Relaxed point defects in Ti3Al (P63/mmc)

Each is one defect in a periodic cell, named by the atoms that it adds and removes. Nearby atoms may have rearranged, and its site needn't be the most stable one. Unless it was free, the lattice is the bulk crystal's, which may come from another functional.

One Ti vacancy (Al12Ti35, net moment 1.3 μB), relaxed in r2SCAN:
47
Lattice="0 0 9.2618 8.6205 4.977 0 -8.6205 4.977 0" pbc="T T T"
Ti 1.477 0.954 1.158
Ti -2.916 3.283 1.158
Al -0.044 3.293 1.158
Al -5.747 3.362 1.158
Ti -1.4 5.8 1.158
Ti 1.454 5.815 1.158
Ti 4.293 5.815 1.158
Ti 7.147 5.8 1.158
Ti -4.35 5.931 1.158
Al -2.829 8.27 1.158
Ti 0.043 8.26 1.158
Ti 1.43 4.102 3.442
Ti 4.317 4.102 3.442
Ti -0.013 1.687 3.484
Ti -1.403 4.13 3.48
Ti 7.15 4.13 3.48
Ti -7.159 4.153 3.465
Ti -4.335 4.153 3.465
Al -5.747 6.623 3.523
Al 0.011 6.625 3.465
Al 5.736 6.625 3.465
Ti -2.86 6.664 3.484
Ti 2.873 6.671 3.479
Ti -1.47 0.851 5.789
Al -5.747 3.318 5.789
Ti -2.895 3.272 5.789
Al 0.005 3.319 5.789
Ti 2.873 3.3 5.789
Al 5.742 3.319 5.789
Ti -7.172 5.807 5.789
Ti -4.322 5.807 5.789
Ti -1.404 5.828 5.789
Ti 1.405 5.793 5.789
Ti 4.342 5.793 5.789
Ti 0.022 8.249 5.789
Ti -0.013 1.687 8.093
Ti -1.403 4.13 8.098
Ti 1.43 4.102 8.135
Ti 4.317 4.102 8.135
Ti 7.15 4.13 8.098
Ti -7.159 4.153 8.112
Ti -4.335 4.153 8.112
Al -5.747 6.623 8.055
Al 0.011 6.625 8.113
Al 5.736 6.625 8.113
Ti -2.86 6.664 8.093
Ti 2.873 6.671 8.099

One Al vacancy (Al11Ti36, net moment 3 μB), relaxed in r2SCAN:
47
Lattice="0 0 9.2618 8.6205 4.977 0 -8.6205 4.977 0" pbc="T T T"
Ti -1.46 0.908 1.157
Ti 1.44 0.878 1.157
Ti -2.964 3.332 1.157
Ti 2.891 3.325 1.157
Ti 0.018 3.396 1.157
Al 5.747 3.397 1.157
Ti -4.327 5.81 1.157
Ti 1.379 5.839 1.157
Ti 4.312 5.879 1.157
Ti -0.081 8.225 1.157
Al 2.821 8.323 1.157
Ti -1.441 4.187 3.441
Ti -2.868 6.702 3.448
Al -2.884 1.699 3.471
Ti -0.009 1.746 3.48
Al 2.877 1.684 3.467
Ti -7.188 4.168 3.464
Ti -4.365 4.154 3.49
Ti 1.422 4.173 3.488
Ti 4.338 4.158 3.48
Ti 7.149 4.171 3.476
Al -0.002 6.665 3.508
Ti 2.859 6.706 3.471
Ti -1.482 0.88 5.788
Ti 1.468 0.881 5.788
Ti -2.868 3.317 5.788
Ti 2.868 3.308 5.788
Al 5.744 3.347 5.788
Al -5.768 3.356 5.788
Al -0.017 3.361 5.788
Ti -1.433 5.835 5.788
Ti -4.332 5.872 5.788
Ti 1.414 5.86 5.788
Ti 4.321 5.871 5.788
Ti -0.007 8.307 5.788
Al -2.884 1.699 8.104
Ti -0.009 1.746 8.095
Al 2.877 1.684 8.108
Ti -7.188 4.168 8.111
Ti -4.365 4.154 8.085
Ti -1.441 4.187 8.134
Ti 1.422 4.173 8.088
Ti 4.338 4.158 8.095
Ti 7.149 4.171 8.099
Ti -2.868 6.702 8.127
Al -0.002 6.665 8.067
Ti 2.859 6.706 8.104
